Relaxed surfaces of CdSiP2 (P-4m2)

Miller indices refer to the conventional cell with roughly a = 3.9 Å, c = 5.7 Å. A slab's termination, or an adsorbate's site, needn't be the most stable one. Unless it was free, the lattice is the bulk crystal's, which may come from another functional.

A (001) slab (6 Cd, 12 P and 6 Si atoms), relaxed in r2SCAN+rVV10:
24
Lattice="5.3283 0 0 0 5.3283 0 0 0 32.1697" pbc="T T F"
Cd 0 0 8.097
P 1.601 1.601 8.809
P 3.727 3.727 8.809
Si 2.664 0 10.142
Si 0 2.664 10.142
P 4.023 1.305 11.443
P 1.305 4.023 11.443
Cd 2.664 2.664 13.081
Cd 0 0 13.157
P 1.347 1.347 14.796
P 3.981 3.981 14.796
Si 2.664 0 16.085
Si 0 2.664 16.085
P 4.011 1.317 17.374
P 1.317 4.011 17.374
Cd 2.664 2.664 19.013
Cd 0 0 19.089
P 1.359 1.359 20.726
P 3.969 3.969 20.726
Si 2.664 0 22.028
Si 0 2.664 22.028
P 4.266 1.063 23.361
P 1.063 4.266 23.361
Cd 2.664 2.664 24.073

A (112) slab (7 Cd, 14 P and 7 Si atoms), relaxed in r2SCAN+rVV10:
28
Lattice="5.3283 0 0 0 7.9721 0 0 0 26.5295" pbc="T T F"
P 4.242 2.326 6.904
P 3.717 6.79 7.328
Cd 5.026 4.618 7.573
Si 5.035 0.562 7.847
Cd 2.799 2.67 9.036
P 1.436 0.542 9.236
P 1.387 4.776 9.421
Si 2.704 6.613 9.35
P 4.093 6.679 11.167
Cd 0.009 0.909 11.317
Si 0.067 4.81 11.302
P 3.985 3.022 11.353
P 1.398 4.899 13.147
Si 2.726 3.055 13.265
Cd 2.735 7.041 13.265
P 1.398 1.211 13.382
Si 0.067 1.3 15.228
P 3.985 3.088 15.176
Cd 0.009 5.201 15.212
P 4.093 7.403 15.363
P 1.387 1.334 17.108
Si 2.704 7.469 17.179
P 1.436 5.569 17.293
Cd 2.799 3.44 17.493
Si 5.035 5.548 18.683
Cd 5.026 1.492 18.957
P 3.717 7.293 19.202
P 4.242 3.784 19.625

A (213) slab (9 Cd, 18 P and 9 Si atoms), relaxed in r2SCAN+rVV10 with the first 12 atoms held:
36
Lattice="7.9721 0 0 1.7806 8.2344 0 0 0 25.0848" pbc="T T F"
Si 2.205 7.281 11.037
Cd 6.191 7.281 11.037
P 2.273 0.37 11.232
P 6.548 0.308 11.483
Cd 4.411 4.218 12.319
Si 8.397 4.218 12.319
P 2.273 5.542 12.514
P 6.548 5.48 12.766
Cd 2.63 1.155 13.601
Si 6.616 1.155 13.601
P 8.465 2.479 13.796
P 4.768 2.417 14.048
P 5.856 1.272 7.076
Cd 0.154 0.343 7.52
P 2.352 1.61 7.564
Si 4.106 0.224 7.756
Si 3.881 5.07 8.388
P 5.783 6.367 8.497
Cd 8.018 5.355 8.786
P 2.229 6.506 8.915
Cd 6.144 2.01 9.579
Si 2.227 2.143 9.759
P 4.078 3.438 9.975
P 8.292 3.317 10.196
Si 6.663 6.278 14.921
Cd 2.542 6.176 14.969
P 8.465 7.656 15.078
P 4.754 7.486 15.306
Si 4.905 3.417 16.134
Cd 0.934 3.474 16.21
P 6.697 4.771 16.579
P 3.167 4.621 16.813
Si 3.07 0.769 16.938
Cd 7.052 0.753 17.185
P 4.84 1.826 17.764
P 1.332 1.5 17.948

A (114) slab (8 Cd, 16 P and 8 Si atoms), relaxed in r2SCAN+rVV10 with the first 13 atoms held:
32
Lattice="5.3283 0 0 0 12.1953 0 0 0 25.2215" pbc="T T F"
P 3.996 9.519 10.598
Cd 2.664 5.211 11.076
Si 0 11.309 11.076
P 3.996 0.904 11.554
P 1.332 7.191 11.894
Cd 0 2.883 12.372
Si 2.664 8.981 12.372
P 1.332 10.772 12.85
P 3.996 4.863 13.189
Cd 2.664 0.555 13.667
Si 0 6.653 13.667
P 3.996 8.444 14.145
P 1.332 2.535 14.484
Cd 4.799 0.039 7.553
P 3.581 2.22 7.932
Cd 3.165 10.236 8.209
P 3.977 5.593 8.729
Si 4.882 3.67 8.994
P 1.289 11.787 9.275
Si 2.576 1.382 9.795
Cd 5.1 7.349 9.977
P 1.32 3.237 10.254
Si 2.569 4.365 14.964
Cd 0.213 10.239 15.098
P 1.049 5.971 15.609
P 4.372 0.202 15.66
Cd 2.348 8.129 16.065
Si 0.024 2.138 16.23
Si 2.583 12.11 16.855
P 3.522 3.456 16.966
P 1.606 10.242 17.31
P 1.937 1.936 17.687
